Relaxed structures from a DFT study of the gas-phase reaction MoF6 + Si(OH)(NH2)3 → Mo(OSi(NH2)3)F5 + HF; second reactant: a molecular model of a silanol on nitride, surface modeled: silicon nitride

They can include metastable forms and fragments. Learned potentials proposed many of the starting structures.

A free molecule (5 F, 6 H, 1 Mo, 3 N, 1 O and 1 Si atoms, singlet), relaxed in ωB97X-D3(BJ):
17
pbc="F F F"
Mo -0.716 0.988 1.868
F -1.917 2.28 1.39
F -0.482 1.804 3.507
F 0.483 -0.278 2.499
F -2.103 0.006 2.541
F 0.678 2.072 1.302
N 1.053 0.849 -1.538
H 1.615 0.825 -2.374
H 1.35 1.564 -0.892
Si 0.206 -0.517 -0.997
N 0.89 -1.834 -0.18
H 1.137 -1.768 0.797
H 1.419 -2.541 -0.665
N -0.695 -1.115 -2.291
H -1.156 -2.009 -2.247
H -1.065 -0.51 -3.005
O -0.697 0.185 0.285

The products' complex (6 F, 7 H, 1 Mo, 3 N, 1 O and 1 Si atoms, singlet), relaxed in ωB97X-D3(BJ):
19
pbc="F F F"
Mo -0.631 1.518 1.785
F 0.315 0.12 2.559
F -0.371 2.383 3.389
F -1.569 2.946 1.146
F -2.191 0.804 2.397
F -1.267 -3.227 -0.523
F 0.955 2.332 1.269
N 1.399 0.91 -1.433
H 1.76 1.627 -0.823
H 1.891 0.84 -2.309
Si 0.279 -0.241 -0.922
N -0.585 -0.837 -2.23
H -0.873 -0.254 -2.999
H -1.117 -1.691 -2.142
N 0.744 -1.607 0.046
H 1.543 -2.13 -0.294
H 0.872 -1.416 1.035
O -0.625 0.618 0.246
H -0.529 -2.695 -0.195
